Relaxed surfaces of NaClTe2Hf8Si8As4Cu4Se2 (I4/mmm)

Miller indices refer to the conventional cell with roughly a = 3.6 Å, c = 82.4 Å. A slab's termination, or an adsorbate's site, needn't be the most stable one. Unless it was free, the lattice is the bulk crystal's, which may come from another functional.

A (001) slab (4 As, 1 Cl, 4 Cu, 8 Hf, 1 Na, 2 Se, 8 Si and 2 Te atoms), relaxed in r2SCAN+rVV10 with the first 23 atoms held:
30
Lattice="3.6272 0 0 0 3.6272 0 0 0 52.7069" pbc="T T F"
Hf 0 0 13.104
As 1.814 1.814 14.058
Cu 1.814 0 15.775
Cu 0 1.814 15.775
As 0 0 17.492
Hf 1.814 1.814 18.458
Si 1.814 0 20.563
Si 0 1.814 20.563
Hf 0 0 22.672
Se 1.814 1.814 23.679
Se 0 0 25.703
Hf 1.814 1.814 26.71
Si 1.814 0 28.819
Si 0 1.814 28.819
Hf 0 0 30.924
As 1.814 1.814 31.891
Cu 1.814 0 33.607
Cu 0 1.814 33.607
As 0 0 35.324
Hf 1.814 1.814 36.278
Si 1.814 0 38.397
Si 0 1.814 38.397
Hf 0 0 40.48
Te 0 0 7.49
Hf 1.814 1.814 8.902
Si 1.814 0 10.986
Si 0 1.814 10.986
Te 1.814 1.814 41.883
Cl 0 0 45.228
Na 1.814 1.814 45.258

A (118) slab (20 As, 5 Cl, 20 Cu, 40 Hf, 5 Na, 10 Se, 40 Si and 10 Te atoms), relaxed in r2SCAN+rVV10 with the first 56 atoms held:
150
Lattice="5.1297 0 0 2.5648 42.2949 0 0 0 27.2462" pbc="T T F"
Si 1.282 13.721 11.378
Si 3.847 13.721 11.378
Se 2.565 19.018 11.38
Si 1.282 3.807 11.543
Si 3.847 3.807 11.543
Hf 2.565 29.9 11.457
Hf 5.13 19.995 11.625
Te 2.565 0.115 11.941
As 5.13 10.43 11.877
Hf 2.565 11.368 12.111
Cu 3.847 26.997 12.053
Cu 6.412 26.997 12.053
Hf 5.13 1.475 12.282
Hf 5.13 33.976 12.476
Hf 2.565 24.083 12.647
Cu 1.282 8.454 12.705
Cu 3.847 8.454 12.705
Te 2.565 35.336 12.817
As 5.13 25.021 12.881
Hf 5.13 15.456 13.133
Si 3.847 31.644 13.215
Si 6.412 31.644 13.215
Hf 2.565 5.551 13.301
Se 2.565 16.433 13.378
Si 3.847 21.731 13.38
Si 6.412 21.731 13.38
As 5.13 6.477 13.532
Na 2.565 38.562 13.623
Cl 5.13 38.562 13.623
As 2.565 28.352 13.714
Si 1.282 13.098 13.866
Si 3.847 13.098 13.866
Se 5.13 18.396 13.869
Hf 5.13 29.278 13.946
Si 1.282 3.185 14.031
Si 3.847 3.185 14.031
Hf 2.565 19.373 14.113
As 2.565 9.808 14.365
Te 2.565 41.787 14.43
Cu 3.847 26.375 14.542
Cu 6.412 26.375 14.542
Hf 5.13 10.746 14.599
Hf 2.565 0.853 14.77
Hf 2.565 33.354 14.965
Hf 5.13 23.461 15.135
Cu 1.282 7.832 15.193
Cu 3.847 7.832 15.193
Te 5.13 34.714 15.305
As 2.565 24.399 15.369
Hf 2.565 14.834 15.622
Si 3.847 31.022 15.704
Si 6.412 31.022 15.704
Hf 5.13 4.929 15.789
Se 5.13 15.811 15.866
Si 1.282 21.109 15.869
Si 3.847 21.109 15.869
Te 2.565 35.943 7.113
As 5.13 26.16 7.776
Hf 5.13 34.998 7.782
Cu 1.257 9.519 8.012
Cu 3.873 9.519 8.012
Hf 2.565 25.328 7.989
As 5.13 7.489 8.065
Se 2.565 17.584 8.205
Si 3.818 32.713 8.322
Si 6.441 32.713 8.322
Cl 5.13 39.923 8.27
Si 3.843 22.892 8.436
Si 6.417 22.892 8.436
Na 2.565 39.746 8.405
Hf 5.13 16.728 8.51
Hf 2.565 6.81 8.563
As 2.565 29.565 8.602
Se 5.13 19.615 8.775
Si 1.292 14.346 8.937
Si 3.837 14.346 8.937
Si 1.302 4.441 9.104
Si 3.828 4.441 9.104
As 2.565 11.17 9.116
Hf 5.13 30.403 9.072
Hf 2.565 20.531 9.196
Te 5.13 0.929 9.297
Cu 3.854 27.607 9.391
Cu 6.405 27.607 9.391
Hf 5.13 11.981 9.679
Hf 2.565 2.122 9.833
Hf 2.565 34.542 9.968
Hf 5.13 24.71 10.17
Cu 1.298 9.08 10.319
Cu 3.832 9.08 10.319
Te 5.13 36.047 10.311
As 2.565 25.668 10.482
Hf 2.565 16.107 10.703
Si 3.868 32.242 10.734
Si 6.391 32.242 10.734
Hf 5.13 6.201 10.831
Si 3.838 22.346 10.873
Si 6.422 22.346 10.873
Cl 2.565 38.854 10.921
Na 5.13 39.323 10.944
Se 5.13 17.127 11.012
As 2.565 7.092 11.097
As 5.13 28.894 11.209
As 2.565 5.935 16.037
As 5.13 27.737 16.149
Se 2.565 17.702 16.234
Na 5.13 37.801 16.302
Cl 2.565 38.27 16.325
Si 1.273 12.483 16.373
Si 3.857 12.483 16.373
Hf 2.565 28.628 16.415
Si 1.303 2.587 16.512
Si 3.827 2.587 16.512
Hf 5.13 18.722 16.543
As 5.13 9.161 16.764
Cu 3.863 25.75 16.928
Cu 6.397 25.75 16.928
Te 5.13 41.077 16.935
Hf 2.565 10.119 17.076
Hf 5.13 0.287 17.278
Hf 5.13 32.707 17.413
Hf 2.565 22.849 17.568
Cu 1.29 7.222 17.856
Cu 3.84 7.222 17.856
Te 2.565 33.9 17.949
Hf 5.13 14.298 18.05
As 5.13 23.659 18.13
Si 3.867 30.388 18.142
Si 6.392 30.388 18.142
Hf 2.565 4.426 18.174
Si 1.273 20.483 18.309
Si 3.857 20.483 18.309
Se 2.565 15.214 18.472
As 5.13 5.264 18.644
Hf 2.565 18.101 18.736
Hf 5.13 28.019 18.683
Si 1.278 11.937 18.81
Si 3.852 11.937 18.81
Na 2.565 37.378 18.841
Si 1.253 2.116 18.924
Si 3.876 2.116 18.924
Se 5.13 17.245 19.041
Cl 5.13 37.201 18.976
Cu 3.822 25.31 19.234
Cu 6.437 25.31 19.234
As 2.565 27.34 19.181
Hf 5.13 9.501 19.258
As 2.565 8.669 19.471
Hf 5.13 42.126 19.464
Te 2.565 41.181 20.133

A (118) slab (20 As, 5 Cl, 20 Cu, 40 Hf, 5 Na, 10 Se, 40 Si and 10 Te atoms), relaxed in r2SCAN+rVV10 with the first 56 atoms held:
150
Lattice="5.1297 0 0 2.5648 42.2949 0 0 0 27.6693" pbc="T T F"
As 5.13 5.233 11.467
As 2.565 27.108 11.649
Na 2.565 37.318 11.558
Cl 5.13 37.318 11.558
Si 1.282 11.854 11.801
Si 3.847 11.854 11.801
Se 5.13 17.152 11.803
Hf 5.13 28.034 11.88
Si 1.282 1.941 11.966
Si 3.847 1.941 11.966
Hf 2.565 18.129 12.048
As 2.565 8.564 12.3
Te 2.565 40.543 12.364
Hf 5.13 9.501 12.534
Cu 3.847 25.131 12.476
Cu 6.412 25.131 12.476
Hf 5.13 41.904 12.705
Hf 2.565 32.11 12.9
Cu 1.282 6.587 13.128
Cu 3.847 6.587 13.128
Hf 5.13 22.217 13.07
Te 5.13 33.47 13.24
As 2.565 23.155 13.304
Hf 2.565 13.589 13.556
Si 3.847 29.778 13.638
Si 6.412 29.778 13.638
Hf 5.13 3.685 13.724
Se 5.13 14.567 13.801
Si 1.282 19.864 13.803
Si 3.847 19.864 13.803
As 2.565 4.611 13.955
Cl 2.565 36.696 14.046
Na 5.13 36.696 14.046
As 5.13 26.485 14.137
Si 1.282 11.232 14.289
Si 3.847 11.232 14.289
Se 2.565 16.53 14.292
Hf 2.565 27.411 14.369
Si 1.282 1.319 14.454
Si 3.847 1.319 14.454
Hf 5.13 17.507 14.536
As 5.13 7.941 14.788
Te 5.13 39.921 14.853
Hf 2.565 8.879 15.023
Cu 3.847 24.509 14.965
Cu 6.412 24.509 14.965
Hf 2.565 41.281 15.193
Hf 5.13 31.487 15.388
Cu 1.282 5.965 15.616
Cu 3.847 5.965 15.616
Hf 2.565 21.595 15.558
Te 2.565 32.848 15.728
As 5.13 22.532 15.793
Hf 5.13 12.967 16.045
Si 3.847 29.155 16.127
Si 6.412 29.155 16.127
Te 5.13 34.084 7.531
As 2.565 24.088 7.842
Cu 3.825 26.112 7.775
Cu 6.434 26.112 7.775
Hf 2.565 33.164 8.199
Hf 5.13 23.399 8.328
Cu 1.307 7.638 8.428
Cu 3.823 7.638 8.428
As 2.565 5.607 8.454
Se 5.13 15.719 8.628
Si 3.873 30.872 8.713
Si 6.387 30.872 8.713
Si 1.282 21.03 8.846
Si 3.848 21.03 8.846
Cl 2.565 37.567 8.756
Hf 5.13 4.93 8.946
Hf 2.565 14.859 8.932
As 5.13 27.774 8.876
Na 5.13 37.935 8.968
Se 2.565 17.751 9.2
Si 1.272 12.48 9.36
Si 3.858 12.48 9.36
Hf 2.565 28.564 9.442
Si 1.264 2.57 9.521
Si 3.865 2.57 9.521
As 5.13 9.298 9.531
Hf 5.13 18.659 9.622
Te 5.13 41.351 9.707
Hf 2.565 10.112 10.101
Cu 3.857 25.724 10.091
Cu 6.402 25.724 10.091
Hf 5.13 0.255 10.259
Hf 5.13 32.677 10.387
Hf 2.565 22.842 10.595
Cu 1.266 7.226 10.74
Cu 3.864 7.226 10.74
Te 2.565 34.178 10.747
As 5.13 23.751 10.862
Hf 5.13 14.239 11.127
Si 3.825 30.374 11.136
Si 6.434 30.374 11.136
Hf 2.565 4.336 11.247
Si 1.28 20.481 11.292
Si 3.85 20.481 11.292
Se 2.565 15.26 11.435
Hf 2.565 3.117 16.259
Se 2.565 13.957 16.288
Si 1.275 19.222 16.309
Si 3.854 19.222 16.309
As 5.13 4.083 16.47
As 2.565 25.809 16.53
Se 5.13 15.83 16.658
Na 2.565 35.949 16.737
Cl 5.13 36.382 16.738
Si 1.293 10.619 16.795
Si 3.837 10.619 16.795
Si 1.264 0.74 16.937
Si 3.866 0.74 16.937
Hf 5.13 26.744 16.853
Hf 2.565 16.847 16.97
As 2.565 7.302 17.189
Te 2.565 39.219 17.36
Hf 5.13 8.256 17.5
Cu 3.851 23.824 17.602
Cu 6.408 23.824 17.602
Hf 5.13 40.73 17.703
Hf 2.565 30.836 17.84
Hf 5.13 21 17.955
Cu 1.277 5.365 18.286
Cu 3.853 5.365 18.286
As 2.565 21.871 18.409
Te 5.13 32.046 18.374
Hf 2.565 12.437 18.472
Si 3.821 28.524 18.547
Si 6.439 28.524 18.547
Hf 5.13 2.571 18.61
Si 1.294 18.619 18.725
Si 3.836 18.619 18.725
Se 5.13 13.35 18.894
Hf 2.565 26.087 19.021
As 2.565 3.415 19.096
Si 1.287 10.076 19.233
Si 3.842 10.076 19.233
Hf 5.13 16.231 19.16
As 5.13 25.261 19.228
Na 5.13 35.394 19.226
Si 1.31 0.262 19.347
Si 3.82 0.262 19.347
Cl 2.565 35.498 19.441
Se 2.565 15.377 19.473
Hf 2.565 7.644 19.683
As 5.13 6.81 19.897
Hf 2.565 40.268 19.888
Te 5.13 39.342 20.565
